Relaxed structures: R3m Sb2TeSe2(0001) on R-3c Al2O3(01-12)

5 cells of Sb2TeSe2(0001) on 3 of Al2O3(01-12), with [10-10] along [20-2-1]; the film is strained by +4.0% and −4.3% in the plane and +0.7% along its normal. The learned potential PET-MAD placed the film on the substrate, for up to three pairs of terminations. DFT then relaxed up to 6 Å on each side of the interface, with the rest of the substrate held and the rest of the film rigid, and the same atoms of each slab alone.

The interface (60 Al, 90 O, 30 Sb, 30 Se and 15 Te atoms), relaxed in r2SCAN+rVV10:
225
Lattice="4.7491 5.1145 0 -9.4981 5.1145 0 0 0 60.48" pbc="T T F"
O -1.608 1.017 7.437
O -5.515 3.575 7.439
O -0.766 3.575 7.439
O -6.357 6.132 7.437
O -1.608 6.132 7.437
O -5.515 8.689 7.439
Al -0.135 0.123 7.846
Al -2.239 2.68 7.846
Al -4.884 5.237 7.846
Al -0.135 5.237 7.846
Al -6.988 7.795 7.846
Al -2.239 7.795 7.846
O 0.93 1.597 8.352
O -3.304 4.154 8.352
O 1.445 4.154 8.352
O -3.819 6.712 8.352
O 0.93 6.712 8.352
O -3.304 9.268 8.352
Al -4.731 3.032 9.128
Al 0.019 3.032 9.128
Al -7.141 5.589 9.127
Al -2.392 5.589 9.127
Al 2.357 5.589 9.127
Al -4.731 8.146 9.128
O -1.639 2.291 9.576
O -5.484 4.849 9.577
O -0.735 4.849 9.577
O 4.014 4.849 9.577
O -6.388 7.406 9.576
O -1.639 7.406 9.576
O -4.013 3.118 10.853
O 0.736 3.118 10.853
O -7.86 5.676 10.853
O -3.111 5.676 10.853
O 1.638 5.676 10.853
O -4.013 8.232 10.853
Al -2.373 2.348 11.239
Al -4.75 4.905 11.24
Al -0.001 4.905 11.24
Al -7.122 7.462 11.239
Al -2.373 7.463 11.239
Al -4.75 10.02 11.24
O -0.92 1.233 11.947
O -6.203 3.791 11.947
O -1.454 3.791 11.947
O 3.295 3.791 11.947
O -5.669 6.348 11.947
O -0.92 6.348 11.947
Al -4.749 2.676 12.655
Al 0 2.676 12.655
Al -7.124 5.233 12.655
Al -2.375 5.233 12.655
Al 2.375 5.233 12.655
Al -4.749 7.79 12.655
O -3.102 1.909 13.01
O 1.647 1.909 13.01
O -4.022 4.466 13.01
O 0.727 4.466 13.01
O -3.102 7.023 13.01
O -4.022 9.58 13.01
O -0.727 2.763 14.355
O -6.396 5.32 14.355
O -1.647 5.32 14.355
O 3.102 5.32 14.355
O -5.476 7.878 14.355
O -0.727 7.878 14.355
Al -2.374 1.996 14.71
Al -4.749 4.553 14.71
Al 0 4.553 14.71
Al -7.124 7.11 14.71
Al -2.374 7.11 14.71
Al -4.749 9.668 14.71
O -3.295 3.438 15.418
O 1.454 3.438 15.418
O -8.578 5.995 15.418
O -3.829 5.995 15.418
O 0.92 5.995 15.418
O -3.295 8.553 15.418
Al 0 2.323 16.126
Al -7.124 4.881 16.126
Al -2.374 4.881 16.126
Al 2.374 4.881 16.126
Al -4.749 7.438 16.126
Al 0 7.438 16.126
O -1.647 1.556 16.482
O -5.476 4.113 16.482
O -0.727 4.113 16.482
O -6.396 6.671 16.482
O -1.647 6.671 16.482
O -5.476 9.228 16.482
O -4.022 2.411 17.827
O 0.727 2.411 17.827
O -7.851 4.968 17.827
O -3.102 4.968 17.827
O 1.647 4.968 17.827
O -4.022 7.525 17.827
Al -2.375 1.643 18.182
Al -4.749 4.201 18.182
Al 0 4.201 18.182
Al -7.124 6.758 18.182
Al -2.374 6.758 18.182
Al -4.749 9.315 18.182
O -0.92 0.528 18.875
O -1.454 3.085 18.876
O -5.67 5.641 18.878
O -0.92 5.642 18.876
O -6.203 8.199 18.874
O -1.454 8.2 18.878
Al 0.001 1.968 19.588
Al -7.121 4.526 19.594
Al -2.377 4.525 19.588
Al 2.375 4.524 19.585
Al -4.749 7.082 19.586
Al 0 7.083 19.589
O -4.018 3.757 19.979
O 0.734 3.756 19.979
O -7.858 6.313 19.982
O -3.106 6.317 19.975
O 1.642 6.315 19.976
O -4.014 8.873 19.977
O 3.112 4.581 21.247
O -5.482 7.135 21.249
O -0.732 2.024 21.256
O -6.4 4.581 21.271
O -1.645 4.58 21.254
O -0.725 7.139 21.259
Al -2.392 1.288 21.694
Al -4.744 3.835 21.702
Al 0.006 3.845 21.696
Al -7.134 6.389 21.705
Al -2.379 6.401 21.694
Al -4.724 8.964 21.695
O -3.302 2.72 22.472
O 1.445 2.72 22.471
O -8.564 5.285 22.481
O -3.822 5.279 22.45
O 0.929 5.276 22.458
O -3.3 7.835 22.463
Al -0.124 1.643 22.989
Al -7 4.197 23.039
Al -2.264 4.203 22.997
Al 2.498 4.195 22.971
Al -4.86 6.755 22.969
Al -0.117 6.753 23.014
O -5.503 3.31 23.394
O -0.771 3.317 23.387
O -6.342 5.877 23.402
O -1.621 5.873 23.379
O 3.134 5.862 23.376
O -5.503 8.432 23.367
Te -3.623 4.834 26.104
Te 0.199 5.88 26.131
Te -0.782 1.761 26.228
Te -6.557 7.93 26.199
Te -2.751 8.988 26.158
Sb -5.196 3.095 27.845
Sb -1.423 4.12 27.931
Sb 2.39 5.113 27.941
Sb -8.07 6.195 27.981
Sb -4.262 7.191 27.967
Se -2.985 2.401 29.747
Se -2.031 6.448 29.742
Se 0.812 3.349 29.8
Se -5.792 5.402 29.785
Se -4.868 9.434 29.769
Sb -0.715 1.514 31.605
Sb -3.565 4.582 31.605
Sb 0.235 5.605 31.605
Sb -6.414 7.651 31.605
Sb -2.615 8.674 31.605
Se -5.144 2.878 33.117
Se -1.344 3.901 33.117
Se 2.455 4.924 33.117
Se -7.993 5.947 33.117
Se -4.194 6.97 33.117
Te -2.979 2.338 36.155
Te 0.82 3.361 36.155
Te -5.828 5.407 36.155
Te -2.029 6.43 36.155
Te -4.879 9.498 36.155
Sb -0.747 1.609 37.927
Sb -3.596 4.678 37.927
Sb 0.203 5.701 37.927
Sb -6.446 7.747 37.927
Sb -2.647 8.77 37.927
Se -5.168 2.943 39.782
Se -1.369 3.966 39.782
Se 2.431 4.989 39.782
Se -8.017 6.012 39.782
Se -4.218 7.035 39.782
Sb -2.931 2.196 41.592
Sb 0.868 3.218 41.592
Sb -5.781 5.264 41.592
Sb -1.981 6.287 41.592
Sb -4.831 9.356 41.592
Se -0.711 1.514 43.105
Se -3.561 4.583 43.105
Se 0.239 5.606 43.105
Se -6.41 7.651 43.105
Se -2.611 8.674 43.105
Te -5.195 3.02 46.143
Te -1.396 4.043 46.143
Te 2.403 5.066 46.143
Te -8.045 6.089 46.143
Te -4.245 7.112 46.143
Sb -2.963 2.291 47.915
Sb 0.836 3.314 47.915
Sb -5.813 5.36 47.915
Sb -2.014 6.383 47.915
Sb -4.863 9.452 47.915
Se -0.717 1.512 49.761
Se -3.566 4.581 49.761
Se 0.233 5.604 49.761
Se -6.416 7.65 49.761
Se -2.617 8.673 49.761
Sb -1.31 3.77 51.583
Sb 2.489 4.793 51.583
Sb -7.959 5.816 51.583
Sb -4.159 6.839 51.583
Sb -0.36 7.862 51.583
Se -2.891 2.061 53.082
Se 0.908 3.084 53.082
Se -5.74 5.129 53.082
Se -1.941 6.152 53.082
Se -4.79 9.221 53.082

The strained slab of R3m Sb2TeSe2(0001) alone (30 Sb, 30 Se and 15 Te atoms), relaxed in r2SCAN+rVV10:
75
Lattice="4.7491 5.1145 0 -9.4981 5.1145 0 0 0 40.32" pbc="T T F"
Te -0.796 1.798 6.7
Te -3.646 4.867 6.7
Te 0.152 5.89 6.7
Te -6.495 7.936 6.7
Te -2.697 8.958 6.7
Sb -5.208 3.102 8.467
Sb -1.409 4.125 8.467
Sb 2.39 5.148 8.467
Sb -8.057 6.171 8.467
Sb -4.258 7.194 8.467
Se -2.969 2.346 10.305
Se 0.83 3.369 10.305
Se -5.818 5.415 10.305
Se -2.019 6.438 10.305
Se -4.869 9.506 10.305
Sb -0.71 1.522 12.137
Sb -3.56 4.59 12.137
Sb 0.24 5.613 12.137
Sb -6.409 7.659 12.137
Sb -2.61 8.682 12.137
Se -5.139 2.886 13.65
Se -1.339 3.909 13.65
Se 2.46 4.932 13.65
Se -7.988 5.955 13.65
Se -4.189 6.978 13.65
Te -2.974 2.346 16.688
Te 0.825 3.369 16.688
Te -5.824 5.415 16.688
Te -2.024 6.438 16.688
Te -4.874 9.507 16.688
Sb -0.742 1.618 18.46
Sb -3.592 4.686 18.46
Sb 0.208 5.709 18.46
Sb -6.441 7.755 18.46
Sb -2.642 8.778 18.46
Se -5.163 2.951 20.315
Se -1.364 3.974 20.315
Se 2.436 4.997 20.315
Se -8.012 6.02 20.315
Se -4.213 7.043 20.315
Sb -2.926 2.204 22.125
Sb 0.873 3.227 22.125
Sb -5.776 5.272 22.125
Sb -1.977 6.295 22.125
Sb -4.826 9.364 22.125
Se -0.706 1.522 23.637
Se -3.556 4.591 23.637
Se 0.244 5.614 23.637
Se -6.405 7.66 23.637
Se -2.606 8.683 23.637
Te -5.19 3.028 26.676
Te -1.391 4.051 26.676
Te 2.408 5.074 26.676
Te -8.04 6.097 26.676
Te -4.241 7.12 26.676
Sb -2.958 2.299 28.447
Sb 0.841 3.322 28.447
Sb -5.808 5.368 28.447
Sb -2.009 6.391 28.447
Sb -4.858 9.46 28.447
Se -0.712 1.521 30.294
Se -3.561 4.589 30.294
Se 0.238 5.612 30.294
Se -6.411 7.658 30.294
Se -2.612 8.681 30.294
Sb -5.104 2.755 32.115
Sb -1.305 3.778 32.115
Sb 2.494 4.801 32.115
Sb -7.954 5.824 32.115
Sb -4.155 6.847 32.115
Se -2.886 2.069 33.614
Se 0.913 3.092 33.614
Se -5.735 5.138 33.614
Se -1.936 6.16 33.614
Se -4.786 9.229 33.614
